Relaxed crystal structures

Ni31GeO32 (Pm-3m), relaxed in r2SCAN+U:
{"group": "Pm-3m", "cell": {"a": 8.403}, "sites": [["Ni", "1a", 0, 0, 0], ["Ni", "3c", 0, 0.5, 0.5], ["Ni", "3d", 0.5, 0, 0], ["Ni", "12i", 0, 0.2498, 0.2498], ["Ni", "12j", 0.5, 0.2479, 0.2479], ["Ge", "1b", 0.5, 0.5, 0.5], ["O", "6e", 0.2494, 0, 0], ["O", "6f", 0.2373, 0.5, 0.5], ["O", "8g", 0.2502, 0.2502, 0.2502], ["O", "12h", 0.2479, 0.5, 0]]}

PbNi37O38 (R-3), relaxed in r2SCAN+U:
{"group": "R-3", "cell": {"a": 12.996, "c": 14.586}, "sites": [["Pb", "3a", 0, 0, 0], ["Ni", "3b", 0, 0, 0.5], ["Ni", "18f", 0.1615, 0.894, 0.0005], ["Ni", "18f", 0.4215, 0.0531, 0.0001], ["Ni", "18f", 0.3168, 0.7897, 0.0006], ["Ni", "18f", 0.1237, 0.1424, 0.17], ["Ni", "18f", 0.2865, 0.0362, 0.17], ["Ni", "18f", 0.1776, 0.7734, 0.1669], ["O", "6c", 0, 0, 0.2498], ["O", "18f", 0.1565, 0.0201, 0.093], ["O", "18f", 0.1586, 0.8939, 0.2515], ["O", "18f", 0.8428, 0.1042, 0.252], ["O", "18f", 0.4241, 0.0535, 0.2508], ["O", "18f", 0.5786, 0.9445, 0.2497], ["O", "18f", 0.3168, 0.7898, 0.2497]]}

Ni19FeO20 (C2/m), relaxed in r2SCAN+U:
{"group": "C2/m", "cell": {"a": 9.817, "b": 14.852, "c": 10.257, "beta": 100.2}, "sites": [["Fe", "4i", 0.1255, 0, 0.9373], ["Ni", "8j", 0.1258, 0.2011, 0.9371], ["Ni", "8j", 0.1243, 0.3996, 0.9377], ["Ni", "4i", 0.3759, 0, 0.8121], ["Ni", "8j", 0.3761, 0.2005, 0.8119], ["Ni", "8j", 0.3752, 0.399, 0.8123], ["Ni", "4i", 0.6254, 0, 0.6874], ["Ni", "8j", 0.6253, 0.1999, 0.6871], ["Ni", "8j", 0.6261, 0.3995, 0.687], ["Ni", "4i", 0.8751, 0, 0.5625], ["Ni", "8j", 0.8752, 0.2, 0.5623], ["Ni", "8j", 0.8752, 0.4, 0.5624], ["O", "2b", 0, 0.5, 0], ["O", "4g", 0, 0.3005, 0], ["O", "4g", 0, 0.1058, 0], ["O", "2d", 0, 0.5, 0.5], ["O", "4h", 0, 0.3002, 0.5], ["O", "4h", 0, 0.0998, 0.5], ["O", "4i", 0.2495, 0, 0.1247], ["O", "8j", 0.2502, 0.1994, 0.1257], ["O", "8j", 0.2461, 0.3974, 0.127], ["O", "4i", -0.0003, 0, 0.2496], ["O", "8j", -0.0006, 0.1999, 0.2511], ["O", "8j", -0.001, 0.4001, 0.2505], ["O", "4i", 0.7498, 0, 0.3751], ["O", "8j", 0.7498, 0.2001, 0.3758], ["O", "8j", 0.7495, 0.4001, 0.3749]]}

Ni19FeO20 (P-1), relaxed in r2SCAN+U:
{"group": "P-1", "cell": {"a": 8.901, "b": 8.901, "c": 10.257, "alpha": 95.61, "beta": 95.61, "gamma": 113.03}, "sites": [["Fe", "2i", 0.1752, 0.0752, 0.8125], ["Ni", "2i", 0.3756, 0.8747, 0.8123], ["Ni", "2i", 0.5751, 0.6751, 0.8125], ["Ni", "2i", 0.7751, 0.4753, 0.8123], ["Ni", "2i", 0.9748, 0.2756, 0.8124], ["Ni", "2i", 0.9257, 0.8247, 0.9374], ["Ni", "2i", 0.1248, 0.6237, 0.9377], ["Ni", "2i", 0.3256, 0.4265, 0.9371], ["Ni", "2i", 0.5265, 0.2255, 0.9371], ["Ni", "2i", 0.724, 0.0261, 0.9375], ["Ni", "2i", 0.4258, 0.3259, 0.6872], ["Ni", "2i", 0.6264, 0.1255, 0.6871], ["Ni", "2i", 0.8237, 0.9247, 0.6877], ["Ni", "2i", 0.0248, 0.7236, 0.6877], ["Ni", "2i", 0.2254, 0.5265, 0.6871], ["Ni", "2i", 0.675, 0.575, 0.5624], ["Ni", "2i", 0.8751, 0.3749, 0.5625], ["Ni", "2i", 0.0754, 0.1763, 0.5621], ["Ni", "2i", 0.2762, 0.9754, 0.5623], ["Ni", "2i", 0.4749, 0.775, 0.5624], ["O", "1d", 0.5, 0, 0], ["O", "2i", 0.3006, 0.2007, -0.0008], ["O", "2i", 0.1007, 0.3998, -0.0002], ["O", "1f", 0.5, 0, 0.5], ["O", "2i", 0.2998, 0.1999, 0.5001], ["O", "2i", 0.0997, 0.4001, 0.4993], ["O", "2i", 0.5501, 0.4502, 0.8749], ["O", "2i", 0.7505, 0.2512, 0.8747], ["O", "2i", 0.9439, 0.0492, 0.8766], ["O", "2i", 0.1495, 0.8437, 0.8758], ["O", "2i", 0.3511, 0.6507, 0.8753], ["O", "2i", 0.8003, 0.7005, 0.7502], ["O", "2i", -0.0007, 0.4995, 0.7496], ["O", "2i", 0.2009, 0.3063, 0.7483], ["O", "2i", 0.4062, 0.101, 0.7484], ["O", "2i", 0.5999, 0.8994, 0.7498], ["O", "2i", 0.0498, 0.95, 0.6252], ["O", "2i", 0.2501, 0.7508, 0.6248], ["O", "2i", 0.4507, 0.5507, 0.6247], ["O", "2i", 0.6506, 0.3508, 0.6246], ["O", "2i", 0.8507, 0.1497, 0.6246]]}

Ni19FeO20 (C2/c), relaxed in r2SCAN+U:
{"group": "C2/c", "cell": {"a": 9.821, "b": 14.847, "c": 10.257, "beta": 100.2}, "sites": [["Fe", "4e", 0, 0.1001, 0.25], ["Ni", "4e", 0, 0.3004, 0.25], ["Ni", "4e", 0, 0.5, 0.25], ["Ni", "4e", 0, 0.6999, 0.25], ["Ni", "4e", 0, 0.8997, 0.25], ["Ni", "4a", 0, 0, 0], ["Ni", "8f", 0.0008, 0.2005, -0.0001], ["Ni", "8f", 0, 0.4, -0.0001], ["Ni", "8f", 0.251, 0.0005, 0.8747], ["Ni", "8f", 0.2492, 0.1995, 0.8753], ["Ni", "8f", 0.2493, 0.4001, 0.8751], ["Ni", "8f", 0.2492, 0.6006, 0.8754], ["Ni", "8f", 0.251, 0.7994, 0.8746], ["O", "8f", 0.1283, 0.9973, 0.1857], ["O", "8f", 0.1286, 0.2027, 0.186], ["O", "8f", 0.1244, 0.4001, 0.1872], ["O", "8f", 0.1251, 0.5999, 0.1876], ["O", "8f", 0.1242, 0.7999, 0.1869], ["O", "8f", 0.3754, 0, 0.0621], ["O", "8f", 0.3755, 0.1998, 0.0628], ["O", "8f", 0.3753, 0.4004, 0.0622], ["O", "8f", 0.3748, 0.6002, 0.0635], ["O", "8f", 0.3751, 0.7996, 0.0623]]}
